Computed properties of YPdAg4 (R3m)

This crystal was derived from YPdAu4 (R3m; itself a constructed crystal) by replacing Au by Ag.

We optimised the atoms and lattice with plane-wave r2SCAN in our DFT code, keeping the symmetry. We then ran RPA@r2SCAN (VASP) on the result. For comparison we relaxed it with PBEsol (our DFT code) and the machine-learned potential MACE-MPA-0.

Computing times, on virtual CPUs of a shared AMD EPYC server
Method | k-points | One run
r2SCAN (our DFT code) | 9×9×9 | 86 s on 1 CPU
r2SCAN (VASP) | 9×9×9 | not given
PBEsol (our DFT code) | 9×9×9 | 60 s on 1 CPU
r2SCAN-L (VASP) | 9×9×9 | not given
r2SCAN+SOC (our DFT code) | 9×9×9 | 1.8 min on 2 CPUs
HSE06 (our DFT code) | 7×7×7 | 63 s on 6 CPUs
RPA@r2SCAN (VASP) | n/a | not given
MACE-MPA-0 | n/a | under 1 s on 1 CPU
One run is the wall time to compute the 6-atom cell from scratch, at fixed geometry with those k-points, plus any analysis of its bands, orbitals and charges, which differs between methods. The RPA's time for a cell covers about twenty starts of its program, on the primitive cell and several k-meshes, which count as one run.

The RPA's numerical error is about 5 meV per atom in a crystal with a clear gap and 15 in one without, or at times three times that, so it doesn't resolve smaller differences. The density of states is a broadened average over interpolated bands, and can be 20% or more from the value at the Fermi level itself.

Trigonal, R3m (No. 160, hexagonal axes), with a = 5.405 Å, c = 13.443 Å
Y 3a (0, 0, 0.0012)
Pd 3a (0, 0, 0.3715)
Ag 3a (0, 0, 0.7479), 9b (0.1674, 0.3348, 0.2048)

At 0 K, r2SCAN finds no imaginary vibration at the zone centre.

Formation energy (eV/atom): r2SCAN gives −0.291, PBEsol gives −0.298, RPA@r2SCAN gives −0.281, MACE-MPA-0 gives −0.296
Volume per atom (Å³): r2SCAN gives 18.89, PBEsol gives 18.32, MACE-MPA-0 gives 19.50
Bulk modulus (GPa): PBEsol gives 114, MACE-MPA-0 gives 91
Density of states at E_F (states/eV per atom): r2SCAN gives 0.53, PBEsol gives 0.53
Shear modulus (GPa): PBEsol gives 41, MACE-MPA-0 gives 33
Debye temperature from elasticity (K): PBEsol gives 265, MACE-MPA-0 gives 240
Highest phonon at Γ (cm⁻¹): r2SCAN gives 268, PBEsol gives 281, MACE-MPA-0 gives 240

It has no band gap in r2SCAN. It has none in HSE06 either.